Relaxed surfaces of Ba4AgPd2O6Br2 (I4/mmm)

Miller indices refer to the conventional cell with roughly a = 4.2 Å, c = 32.1 Å. A slab's termination, or an adsorbate's site, needn't be the most stable one. Unless it was free, the lattice is the bulk crystal's, which may come from another functional.

A (001) slab (1 Ag, 4 Ba, 2 Br, 6 O and 2 Pd atoms), relaxed in r2SCAN+rVV10:
15
Lattice="4.1702 0 0 0 4.1702 0 0 0 29.6701" pbc="T T F"
Br 0 0 7.846
Ba 2.085 2.085 9.308
O 2.085 0 11.103
O 0 2.085 11.103
Pd 0 0 11.302
Ba 2.085 2.085 12.99
Ag 0 0 14.835
O 2.085 0 14.835
O 0 2.085 14.835
Ba 2.085 2.085 16.68
Pd 0 0 18.368
O 2.085 0 18.567
O 0 2.085 18.567
Ba 2.085 2.085 20.362
Br 0 0 21.824

A (101) slab (6 Ag, 24 Ba, 12 Br, 36 O and 12 Pd atoms), relaxed in r2SCAN+rVV10:
90
Lattice="4.1702 0 0 0 32.5545 0 0 0 28.2074" pbc="T T F"
Ag 0 0.233 7.701
O 2.085 0.043 7.924
Br 2.085 22.736 8.13
Br 0 6.596 8.205
Pd 0 4.069 8.389
O 2.085 3.767 8.473
Pd 2.085 20.251 8.482
O 0 19.914 8.565
Ba 0 10.676 9.34
Ba 2.085 27.042 9.301
O 2.085 12.288 9.506
O 0 28.608 9.479
Ba 2.085 30.682 9.623
Ba 0 14.271 9.829
O 2.085 15.985 9.964
O 0 32.366 10.007
Ba 2.085 1.673 10.071
Ba 0 17.941 10.261
O 0 3.53 10.565
Ba 2.085 5.308 10.627
O 2.085 19.722 10.623
Ba 0 21.575 10.637
Br 2.085 8.804 10.933
Br 0 25.076 10.853
O 0 12.048 11.463
O 2.085 28.26 11.494
Pd 0 28.485 11.51
Pd 2.085 12.173 11.561
O 0 15.702 12.01
Ag 2.085 15.762 12.018
O 2.085 32.014 11.993
Ag 0 32.077 12.028
Pd 0 3.034 12.505
O 2.085 3.23 12.58
Pd 2.085 19.263 12.585
O 0 19.455 12.575
Br 0 6.419 12.916
Br 2.085 22.677 12.917
Ba 0 9.974 13.405
Ba 2.085 26.255 13.354
O 0 27.996 13.529
O 2.085 11.726 13.573
Ba 2.085 29.921 13.81
Ba 0 13.625 13.915
O 2.085 15.486 14.071
O 0 31.743 14.137
Ba 2.085 1.05 14.292
Ba 0 17.308 14.398
O 0 2.949 14.634
O 2.085 19.233 14.678
Ba 2.085 4.701 14.803
Ba 0 20.974 14.853
Br 2.085 8.256 15.291
Br 0 24.553 15.291
O 0 11.445 15.627
O 2.085 27.774 15.632
Pd 0 27.966 15.623
Pd 2.085 11.64 15.702
O 0 15.215 16.214
Ag 2.085 15.152 16.18
Ag 0 31.467 16.19
O 2.085 31.527 16.197
Pd 0 2.502 16.647
O 2.085 2.627 16.745
Pd 2.085 18.744 16.697
O 0 18.969 16.713
Br 0 5.871 17.274
Br 2.085 22.153 17.355
Ba 0 9.366 17.581
O 2.085 11.144 17.642
Ba 2.085 25.654 17.571
O 0 27.508 17.584
Ba 2.085 29.288 17.946
Ba 0 13.002 18.136
O 2.085 14.864 18.201
O 0 31.244 18.243
Ba 2.085 0.403 18.378
Ba 0 16.547 18.585
O 0 2.387 18.702
O 2.085 18.621 18.729
Ba 2.085 3.999 18.867
Ba 0 20.187 18.907
O 2.085 27.315 19.642
O 0 10.908 19.735
Pd 0 26.978 19.725
Pd 2.085 10.605 19.819
Br 2.085 8.078 20.002
Br 0 24.493 20.078
O 0 14.632 20.283
Ag 2.085 14.442 20.506

A (217) slab (7 Ag, 28 Ba, 14 Br, 42 O and 14 Pd atoms), relaxed in r2SCAN+rVV10 with the first 38 atoms held:
105
Lattice="9.3248 0 0 0.9325 17.4129 0 0 0 27.7313" pbc="T T F"
Ba 8.392 9.67 11.707
Br 1.865 11.323 12.045
O 7.46 3.845 12.051
Br 4.662 13.78 12.057
O 3.73 8.003 12.382
Ba 7.46 15.433 12.395
Pd 9.325 0.224 12.509
O 4.662 0.037 12.585
Ba 2.797 2.131 12.744
O 0.932 4.195 12.915
Ag 5.595 4.195 12.915
Ba 8.392 6.258 13.087
O 6.527 8.352 13.246
Pd 1.865 8.165 13.322
O 7.46 0.387 13.449
Ba 4.662 10.369 13.436
O 3.73 4.544 13.78
Br 7.46 12.022 13.774
Br 0.932 14.479 13.786
O 9.325 8.702 14.111
Ba 3.73 16.132 14.124
Pd 5.595 0.923 14.238
O 0.932 0.736 14.314
Ba 8.392 2.83 14.473
Ag 1.865 4.894 14.644
O 6.527 4.894 14.644
Ba 4.662 6.957 14.816
O 2.797 9.051 14.975
Pd 7.46 8.864 15.051
O 3.73 1.086 15.178
Ba 0.932 11.068 15.165
O 9.325 5.243 15.509
Br 3.73 12.721 15.503
Br 6.527 15.178 15.515
O 5.595 9.401 15.839
Ba 9.325 16.831 15.853
O 6.527 1.435 16.043
Pd 1.865 1.622 15.967
Ba 0.599 4.297 7.981
Br 2.898 12.28 8.211
O 8.29 6.08 8.344
Ba 6.773 8.107 8.298
O 9.937 16.015 8.424
Br 9.303 9.879 8.453
O 5.438 2.746 8.568
Pd 3.612 5.787 8.583
Ba 5.339 14.176 8.876
O 1.705 6.432 8.969
Ag 3.622 3.048 9.231
Ba 1.008 0.583 9.323
Pd 8.329 16.251 9.334
O 3.673 15.983 9.366
O 8.435 2.783 9.472
Ba 6.514 4.728 9.691
O 4.812 7.044 9.744
Pd 9.303 6.77 9.948
Ba 2.725 8.928 9.882
Br 8.181 13.225 9.994
O 6.402 16.296 10.006
Br 5.592 10.55 10.136
O 1.774 3.152 10.162
Ba 1.773 14.494 10.421
O 7.469 7.409 10.683
Ba 6.379 1.466 10.755
Pd 4.637 16.831 10.85
O 9.422 16.603 11.003
Ag 9.314 3.464 11.178
O 4.642 3.498 11.281
Ba 2.77 5.537 11.479
O 0.974 7.715 11.525
Pd 5.601 7.511 11.571
O 2.809 17.241 11.737
Ba 4.724 3.583 16.084
O 2.879 5.625 16.418
Ag 7.475 5.625 16.387
Ba 1.037 7.547 16.458
Pd 3.763 9.682 16.705
O 8.292 9.814 16.684
O 9.335 1.667 16.884
Ba 6.546 11.928 16.936
O 5.603 6.084 17.171
Br 2.76 15.881 17.436
O 2.023 10.327 17.456
Ba 4.707 0.019 17.571
Pd 7.543 2.365 17.649
Br 9.416 13.172 17.615
O 2.595 1.972 17.841
Ba 0.981 4.319 17.881
O 8.396 6.316 18.063
Ag 3.867 6.166 18.242
O 4.719 10.578 18.197
Pd 9.609 9.799 18.278
Ba 6.346 8.463 18.435
O 5.912 3.062 18.517
Ba 3.024 12.378 18.689
Pd 4.027 2.769 18.962
O 2.04 6.263 19.083
Br 8.343 16.63 19.101
O 8.575 2.986 19.246
Br 5.571 14.149 19.233
Ba 0.646 0.921 19.307
Ba 6.902 5.014 19.749
Ag 0.685 7.621 19.736
O 8.536 9.089 19.717
O 4.981 6.656 19.78

A (118) slab (5 Ag, 20 Ba, 10 Br, 30 O and 10 Pd atoms), relaxed in r2SCAN+rVV10 with the first 24 atoms held:
75
Lattice="5.8975 0 0 2.9488 19.9931 0 0 0 27.4054" pbc="T T F"
Ba 2.949 18.126 11.482
Pd 2.949 8.925 12.063
Ag 5.898 4.336 12.363
Pd 5.898 19.741 12.662
Br 2.949 15.251 13.033
Ba 5.898 10.54 13.244
O 1.474 8.218 13.373
O 4.423 8.218 13.373
Ba 2.949 5.829 13.453
O 1.474 3.467 13.553
O 4.423 3.467 13.553
Ba 5.898 1.104 13.653
O 4.423 18.708 13.733
O 7.372 18.708 13.733
Ba 5.898 16.386 13.863
Br 2.949 11.676 14.073
Pd 5.898 7.186 14.444
Ag 2.949 2.597 14.744
Pd 2.949 18.001 15.043
Br 5.898 13.511 15.414
Ba 2.949 8.801 15.625
Ba 5.898 4.09 15.834
O 1.474 6.479 15.754
O 4.423 6.479 15.754
Br 2.949 18.851 8.142
Pd 2.949 2.551 8.219
Ba 5.898 13.496 8.277
Ba 2.949 9.282 8.623
Br 2.949 14.838 8.602
Ba 5.898 4.906 8.841
O 4.518 11.463 8.752
O 7.277 11.463 8.752
O 1.546 7.048 8.946
O 4.352 7.048 8.946
O 1.278 2.542 9.157
O 4.619 2.542 9.157
Ba 5.898 19.679 9.162
Pd 5.898 10.593 9.803
Ag 2.949 6.161 10.001
Pd 5.898 1.459 10.256
Br 5.898 16.863 10.527
Ba 2.949 12.275 10.768
O 1.499 5.222 11.113
O 4.399 5.222 11.113
Ba 5.898 7.594 11.06
O 1.516 9.924 11.063
O 4.382 9.924 11.063
O 1.503 0.411 11.295
O 4.395 0.411 11.295
Ba 2.949 2.908 11.356
Br 5.898 13.455 11.606
O 1.448 1.695 16.013
O 4.45 1.695 16.013
O 4.375 16.979 16.049
O 7.42 16.979 16.049
Ba 5.898 19.365 15.954
Ba 2.949 14.59 16.281
Br 5.898 10.074 16.59
Pd 2.949 5.479 16.885
Ag 5.898 0.737 17.17
Pd 5.898 16.337 17.341
Ba 5.898 7.219 17.908
O 1.645 4.429 17.988
O 4.252 4.429 17.988
Ba 2.949 2.113 18.223
O 4.422 19.84 18.255
O 7.373 19.84 18.255
Br 2.949 12.033 18.426
O 4.52 15.396 18.354
O 7.275 15.396 18.354
Ba 2.949 17.481 18.368
Ba 5.898 13.348 18.777
Br 2.949 8.067 18.949
Pd 5.898 4.402 19.003
Ag 5.898 18.483 19.085

A (213) slab (6 Ag, 24 Ba, 12 Br, 36 O and 12 Pd atoms), relaxed in r2SCAN+rVV10 with the first 35 atoms held:
90
Lattice="9.3248 0 0 -0.9325 16.3837 0 0 0 26.5601" pbc="T T F"
Ba 8.392 2.299 11.259
Br 1.865 7.47 11.31
O 0 13.026 11.293
Pd 4.662 13.225 11.259
O 3.73 0.478 11.575
Br 4.662 9.869 11.84
Pd 1.865 4.114 11.891
O 6.527 4.313 11.857
Ba 7.46 15.04 11.891
O 2.797 13.186 12.212
Ag 1.865 0.637 12.494
O 6.527 0.637 12.494
Ba 4.662 6.244 12.469
Ba 7.46 11.414 12.519
O 0 4.472 12.776
Ba 4.662 2.618 13.097
Br 7.46 7.789 13.147
O 5.595 13.345 13.131
Pd 0.932 13.544 13.096
O 0 0.796 13.413
Pd 7.46 4.432 13.729
O 2.797 4.631 13.695
Br 0.932 10.187 13.678
Ba 3.73 15.358 13.728
O 8.392 13.504 14.05
O 2.797 0.955 14.331
Ag 7.46 0.955 14.331
Ba 0.932 6.562 14.306
Ba 3.73 11.732 14.357
O 5.595 4.79 14.613
Ba 0.932 2.936 14.935
Pd 6.527 13.862 14.934
Br 3.73 8.107 14.985
O 1.865 13.663 14.968
O 5.595 1.115 15.25
Br 2.756 9.152 7.866
O 1.569 0.059 7.955
Ba 5.34 14.566 8.284
O 4.375 3.773 8.462
Ag 9.12 0.161 8.75
Pd 8.895 3.658 8.697
O 0.616 12.659 8.656
Ba 2.979 5.724 8.768
Ba 5.355 10.635 8.937
O 3.717 16.223 8.961
O 7.055 3.257 9.089
Ba 2.881 1.826 9.203
Br 5.721 7.222 9.344
O 3.81 12.78 9.5
Pd 8.321 12.84 9.548
Br 8.307 9.725 9.744
Ba 1.716 14.745 9.778
O 6.444 16.202 9.821
O 1.077 4.137 9.939
Pd 5.478 3.814 10.059
O 6.372 12.816 10.209
Ba 1.832 11.172 10.449
Ag 5.573 0.289 10.678
O 0.915 0.372 10.724
Ba 8.363 6.009 10.703
O 3.719 4.299 11.034
O 8.412 5.112 15.393
Ba 0.071 15.718 15.353
Pd 3.731 4.824 15.58
Br 6.579 10.477 15.603
O 4.65 13.768 15.769
O 8.358 1.263 16.221
Ag 3.768 1.359 16.154
Ba 0.097 11.993 16.169
Ba 6.577 6.905 16.425
O 2.02 5.179 16.647
Ba 6.568 3.328 16.74
Pd 2.875 14.079 16.802
O 7.24 13.914 16.877
O 1.975 1.793 17.057
Br 0.084 8.313 17.109
Pd 0.032 5.079 17.178
O 4.59 5.266 17.332
Ba 5.404 16.078 17.425
Br 2.75 10.717 17.466
O 4.782 1.823 17.873
Ba 3.018 7.378 17.891
O 1.255 13.956 17.866
Ag 0.28 0.851 18.017
Pd -0.575 14.501 18.025
O 7.719 5.178 18.084
Ba 5.424 12.272 18.091
O 4.021 14.221 18.382
Ba 3.083 3.458 18.517
Br 5.623 8.808 19.069

A (101) slab (3 Ag, 12 Ba, 6 Br, 18 O and 6 Pd atoms), relaxed in r2SCAN+rVV10 with the first 15 atoms held:
45
Lattice="4.1702 0 0 -2.0851 16.2773 0 0 0 27.7554" pbc="T T F"
O 0 15.743 12.036
Ag 2.085 15.743 12.036
Pd 0 2.965 12.488
O 2.085 3.166 12.514
Br 0 6.344 12.924
Ba 0 9.993 13.395
O 2.085 11.776 13.626
Ba 0 13.642 13.867
O 2.085 15.476 14.104
Ba 2.085 1.032 14.341
O 0 2.898 14.582
Ba 2.085 4.682 14.812
Br 2.085 8.331 15.283
O 0 11.509 15.694
Pd 2.085 11.709 15.72
Ag 0 0.149 7.704
O 0 16.238 7.931
Br 0 6.512 8.19
Pd 0 4.001 8.371
O 2.085 3.698 8.459
Ba 0 10.712 9.359
O 2.085 12.276 9.544
Ba 0 14.35 9.657
O 2.085 16.022 10.021
Ba 2.085 1.616 10.073
O 0 3.472 10.551
Ba 2.085 5.254 10.611
Br 2.085 8.777 10.94
O 0 11.966 11.546
Pd 2.085 12.196 11.576
O 0 15.234 16.217
Ag 2.085 15.171 16.186
Pd 0 2.505 16.624
O 2.085 2.636 16.734
Br 0 5.891 17.249
Ba 0 9.381 17.6
O 2.085 11.22 17.672
Ba 0 13.006 18.025
O 2.085 14.978 18.258
Ba 2.085 0.408 18.372
O 0 2.414 18.685
Ba 2.085 4.013 18.853
O 0 11.001 19.701
Pd 2.085 10.656 19.774
Br 2.085 8.103 20.028

A (114) slab (4 Ag, 16 Ba, 8 Br, 24 O and 8 Pd atoms), relaxed in r2SCAN+rVV10 with the first 24 atoms held:
60
Lattice="5.8975 0 0 2.9488 17.1867 0 0 0 26.8789" pbc="T T F"
Ba 2.949 14.438 11.42
Br 5.898 6.514 11.665
O 1.474 2.998 11.95
O 4.423 2.998 11.95
Ag 5.898 16.175 12.055
O 4.423 12.165 12.159
O 7.372 12.165 12.159
Br 2.949 8.649 12.445
Ba 5.898 0.725 12.689
Ba 5.898 9.97 12.927
Pd 2.949 2.303 13.265
O 4.423 15.669 13.439
O 7.372 15.669 13.439
Pd 2.949 11.849 13.613
Ba 5.898 4.181 13.952
Ba 5.898 13.426 14.19
Br 2.949 5.502 14.434
O 1.474 1.986 14.72
O 4.423 1.986 14.72
Ag 2.949 15.163 14.824
O 4.423 11.153 14.929
O 7.372 11.153 14.929
Br 5.898 7.637 15.214
Ba 5.898 16.9 15.459
O 4.367 0.425 8.058
Ba 5.919 5.896 8.406
Br 2.965 7.402 8.485
Pd 2.961 13.216 8.472
Ba 5.981 15.579 8.633
Ag 5.893 0.104 9.286
O 1.402 4.046 9.352
O 4.538 4.104 9.393
Br 5.9 9.7 9.498
O 4.596 13.478 9.472
O 7.207 13.469 9.461
Ba 3.044 1.98 9.688
Ba 2.949 10.755 10.19
O 4.541 16.742 10.524
Pd 5.923 3.375 10.559
O 7.351 16.633 10.731
Pd 5.896 12.779 10.815
Ba 2.952 5.243 11.136
Ba 2.952 8.908 15.743
Pd 5.896 1.372 16.064
O 4.402 14.704 16.147
Pd 5.923 10.777 16.32
O 7.49 14.596 16.355
Ba 2.949 3.396 16.689
Ba 3.044 12.171 17.191
O 1.31 0.682 17.418
O 4.596 0.673 17.407
Br 5.9 4.452 17.38
O 4.538 10.047 17.486
O 7.299 10.105 17.527
Ag 5.893 14.048 17.593
Ba 3.032 15.759 18.246
Pd 2.961 0.936 18.407
Br 2.965 6.749 18.394
Ba 5.919 8.255 18.472
O 4.367 13.726 18.821

A (116) slab (5 Ag, 20 Ba, 10 Br, 30 O and 10 Pd atoms), relaxed in r2SCAN+rVV10 with the first 27 atoms held:
75
Lattice="5.8975 0 0 0 18.4081 0 0 0 28.7297" pbc="T T F"
O 1.474 2.563 12.279
O 4.423 2.563 12.279
Br 0 6.082 12.526
Ba 0 0.204 12.667
Pd 0 12.48 12.669
O 1.474 16.282 13.072
O 4.423 16.282 13.072
Pd 2.949 1.677 13.475
Ba 2.949 13.953 13.476
Br 2.949 8.075 13.618
O 1.474 11.594 13.865
O 4.423 11.594 13.865
Ba 0 9.308 14.294
Ba 0 3.432 14.436
Ag 0 15.574 14.365
O 1.474 1.146 14.865
O 4.423 1.146 14.865
Br 2.949 4.665 15.112
Pd 2.949 11.062 15.255
Ba 2.949 17.195 15.253
O 1.474 14.865 15.658
O 4.423 14.865 15.658
Pd 0 0.26 16.061
Ba 0 12.536 16.062
Br 0 6.658 16.204
O 1.474 10.177 16.451
O 4.423 10.177 16.451
O 1.626 0.453 8.05
Br 2.93 11.065 8.241
Ba 2.844 16.568 8.267
Pd 2.93 4.16 8.662
Ba 5.879 12.453 8.993
O 1.534 14.59 9.036
O 4.307 14.575 9.021
Ag 0.027 0.009 9.129
Ba 5.889 6.369 9.339
Br 2.941 7.406 9.611
O 1.331 4.206 9.827
O 4.549 4.188 9.792
Ba 2.86 1.507 10.07
Pd 2.933 13.87 10.191
O 4.308 17.745 10.275
O 1.477 17.658 10.557
Br 5.89 9.492 10.819
Pd 5.88 3.168 10.911
Ba 5.858 15.42 10.921
O 1.431 12.935 11.301
O 4.442 12.926 11.307
Ba 2.943 10.729 11.602
Ag 2.953 16.976 11.764
Ba 2.948 4.875 11.908
Ba 2.948 7.865 16.822
Ag 2.953 14.172 16.966
Ba 2.943 2.011 17.128
O 1.431 18.213 17.428
O 4.442 18.222 17.423
Pd 5.88 9.572 17.819
Ba 5.858 15.728 17.809
Br 5.89 3.248 17.911
O 1.477 13.49 18.172
O 4.308 13.403 18.455
Pd 2.933 17.278 18.539
Ba 2.86 11.232 18.66
O 1.331 8.533 18.903
O 4.549 8.552 18.937
Br 2.941 5.334 19.119
Ba 5.889 6.371 19.39
Ag 0.027 12.731 19.601
Ba 5.879 0.287 19.737
O 1.534 16.558 19.694
O 4.307 16.573 19.709
Pd 2.93 8.579 20.067
Br 2.93 1.675 20.489
Ba 2.844 14.58 20.462
O 1.626 12.287 20.68

A (118) slab (5 Ag, 20 Ba, 10 Br, 30 O and 10 Pd atoms), relaxed in r2SCAN+rVV10 with the first 29 atoms held:
75
Lattice="5.8975 0 0 2.9488 19.9931 0 0 0 27.3334" pbc="T T F"
Pd 2.949 12.404 11.692
Ag 5.898 7.816 11.991
Pd 2.949 3.227 12.291
Br 2.949 18.73 12.662
Ba 5.898 14.02 12.872
O 4.423 11.698 13.002
O 7.372 11.698 13.002
Ba 2.949 9.308 13.082
O 1.474 6.946 13.182
O 4.423 6.946 13.182
Ba 5.898 4.583 13.282
O 1.474 2.194 13.362
O 4.423 2.194 13.362
Ba 5.898 19.865 13.491
Br 2.949 15.155 13.702
Pd 5.898 10.665 14.073
Ag 2.949 6.076 14.372
Pd 5.898 1.487 14.672
Br 5.898 16.99 15.043
Ba 2.949 12.28 15.253
O 1.474 9.958 15.383
O 4.423 9.958 15.383
Ba 5.898 7.569 15.463
O 1.474 5.206 15.563
O 4.423 5.206 15.563
O 1.474 0.454 15.743
O 4.423 0.454 15.743
Ba 2.949 2.844 15.663
Br 5.898 13.415 16.083
Br 5.898 2.466 7.746
Ba 5.898 16.972 7.899
Ba 2.949 12.704 8.241
Br 2.949 18.301 8.263
O 4.52 14.916 8.371
O 7.275 14.916 8.371
Ba 5.898 8.095 8.514
O 1.546 10.456 8.554
O 4.352 10.456 8.554
Ba 2.949 3.712 8.653
O 1.372 5.865 8.964
O 4.525 5.865 8.964
Pd 5.898 14.059 9.428
Ag 2.949 9.606 9.625
Pd 5.898 4.99 10.002
Br 2.949 0.567 10.089
Ba 2.949 15.73 10.372
Ba 5.898 11.025 10.637
O 4.384 13.393 10.687
O 7.411 13.393 10.687
O 1.484 8.711 10.766
O 4.413 8.711 10.766
Ba 2.949 6.388 10.939
Ba 5.898 1.631 10.982
O 1.499 3.9 11.015
O 4.399 3.9 11.015
Br 5.898 16.966 11.227
Ba 2.949 18.099 15.809
Pd 2.949 8.965 16.515
Ag 5.898 4.302 16.777
Pd 5.898 19.734 17.074
Ba 5.898 10.588 17.547
O 1.629 7.928 17.618
O 4.268 7.928 17.618
Ba 2.949 5.644 17.827
Br 2.949 15.326 17.795
Ba 5.898 1.221 17.882
O 1.482 3.356 17.894
O 4.415 3.356 17.894
O 4.547 18.596 18.029
O 7.248 18.596 18.029
Ba 5.898 16.415 18.19
Br 2.949 11.566 18.586
Pd 5.898 7.787 18.677
Ag 2.949 2.054 18.84
Pd 2.949 18.483 19.218
